Relaxed crystal structures

In12Ga4Ir2O15 (Pnn2), relaxed in r2SCAN:
{"group": "Pnn2", "cell": {"a": 6.834, "b": 19.623, "c": 7.488}, "sites": [["In", "2a", 0, 0, 0], ["In", "2b", 0, 0.5, 0.4584], ["In", "4c", 0.0248, 0.1341, 0.2451], ["In", "4c", 0.0246, 0.3783, 0.7654], ["In", "4c", 0.0363, 0.1264, 0.7491], ["In", "4c", 0.0424, 0.3684, 0.2227], ["In", "4c", 0.2329, 0.7569, 0.9957], ["Ga", "4c", 0.224, 0.751, 0.4931], ["Ga", "4c", 0.2434, 0.5142, 1.0191], ["Ir", "4c", 0.2315, 0.8922, 0.9971], ["O", "2a", 0, 0, 0.5779], ["O", "4c", 0.0042, 0.8108, 0.5001], ["O", "4c", 0.0421, 0.3011, 0.9892], ["O", "4c", 0.1126, 0.4349, 0.9991], ["O", "4c", 0.2037, 0.5647, 0.2314], ["O", "4c", 0.2222, 0.7046, 0.2784], ["O", "4c", 0.2295, 0.7049, 0.7072], ["O", "4c", 0.2451, 0.5716, 0.8237]]}

Ba2Ga6O11 (Pnnm), relaxed in r2SCAN:
{"group": "Pnnm", "cell": {"a": 5.096, "b": 22.998, "c": 8.805}, "sites": [["Ba", "4g", 0.0335, 0.155, 0], ["Ba", "4g", 0.3936, 0.6402, 0], ["Ga", "2a", 0, 0, 0], ["Ga", "2c", 0, 0.5, 0], ["Ga", "4e", 0, 0, 0.3328], ["Ga", "8h", 0.0103, 0.4272, 0.3207], ["Ga", "8h", 0.1137, 0.2868, 0.2058], ["O", "4g", 0.0605, 0.2989, 0], ["O", "4g", 0.3275, 0.0546, 0], ["O", "4g", 0.3279, 0.456, 0], ["O", "8h", 0.0063, 0.6529, 0.3208], ["O", "8h", 0.0278, 0.7835, 0.2632], ["O", "8h", 0.1442, 0.951, 0.1633], ["O", "8h", 0.1777, 0.548, 0.1576]]}

Sr2LaGaO5 (Pna21), relaxed in r2SCAN:
{"group": "Pna2_1", "cell": {"a": 11.284, "b": 6.925, "c": 6.931}, "sites": [["Sr", "4a", 0.26, 0.7421, 0], ["Sr", "4a", 0.0012, 0.0681, 0.8218], ["La", "4a", -0.0021, 0.4283, 0.1873], ["Ga", "4a", 0.2499, 0.249, -0.0004], ["O", "4a", 0.036, 0.7267, 1.001], ["O", "4a", 0.3568, 0.4136, 0.1118], ["O", "4a", 0.3551, 0.0727, 0.8935], ["O", "4a", 0.1413, 0.1476, 0.1699], ["O", "4a", 0.1476, 0.3626, 0.8251]]}
